Relaxed point defects in VCo3N4 (P-43m)

Each is one defect in a periodic cell, named by the atoms that it adds and removes. Nearby atoms may have rearranged, and its site needn't be the most stable one. Unless it was free, the lattice is the bulk crystal's, which may come from another functional.

One N vacancy (Co27N35V9, net moment 19.8 μB), relaxed in r2SCAN:
71
Lattice="-8.6626 4.3313 0 0 -8.6626 -4.405 -4.3313 0 8.81" pbc="T T T"
N -5.421 -5.326 -3.331
Co -6.557 -4.237 -2.262
Co -8.602 -2.186 -2.276
Co -4.355 -6.461 -2.208
Co -2.162 -4.309 -2.209
N -3.291 -5.351 -1.072
N -7.606 -5.339 -1.092
N -9.702 -3.233 -1.107
N -5.423 -3.246 -1.101
N -1.054 -3.246 -1.064
N -7.609 -1.055 -1.115
N -3.293 -1.031 -1.073
Co -6.513 -6.465 -0.002
Co -2.167 -6.468 -0.029
V -8.659 -4.285 -0.026
V -4.351 -4.294 -0.013
Co -6.519 -2.149 -0.03
Co -2.149 -2.109 -0.005
V -8.659 0.011 -0.024
V -4.361 0.027 -0.017
Co -6.512 2.216 0.014
N -3.275 -7.572 1.042
N -3.277 -3.233 1.039
N -9.722 -1.034 1.046
N -5.411 -1.042 1.047
N -7.608 1.071 1.049
N -3.305 1.091 1.047
N -5.386 -5.362 1.061
N -7.607 -3.246 1.062
N -1.017 -0.977 1.061
Co -4.308 -6.463 2.204
Co -10.829 -4.268 2.2
Co -6.503 -4.31 2.205
Co -2.158 -4.284 2.181
Co -8.658 -2.132 2.196
Co -4.337 -2.137 2.189
Co -6.509 0.015 2.196
Co -2.17 0.063 2.173
Co -8.638 2.201 2.175
N -7.619 -5.367 3.348
N -3.252 -5.371 3.348
N -5.388 -3.257 3.336
N -7.616 -1.027 3.348
N -3.27 -1.016 3.312
N -9.707 1.098 3.319
N -5.407 1.086 3.334
N -5.373 -7.571 3.353
N -9.742 -3.224 3.356
Co -6.494 -6.466 4.423
V -12.974 -4.261 4.414
V -8.679 -4.291 4.408
V -4.317 -4.308 4.403
Co -10.879 -2.178 4.413
Co -6.496 -2.138 4.398
V -8.683 0.027 4.409
V -4.334 0.031 4.386
Co -10.824 2.207 4.388
N -5.362 -5.375 5.472
N -7.61 -3.243 5.465
N -9.765 -1.055 5.453
N -5.385 -1.024 5.461
N -11.94 1.103 5.462
N -7.621 1.082 5.473
N -9.729 3.328 5.457
Co -8.69 -2.137 6.586
Co -4.328 -2.114 6.618
Co -10.84 0.029 6.583
Co -6.495 0.026 6.613
Co -8.686 2.207 6.6
N -9.75 1.101 7.739
N -11.94 3.348 7.762
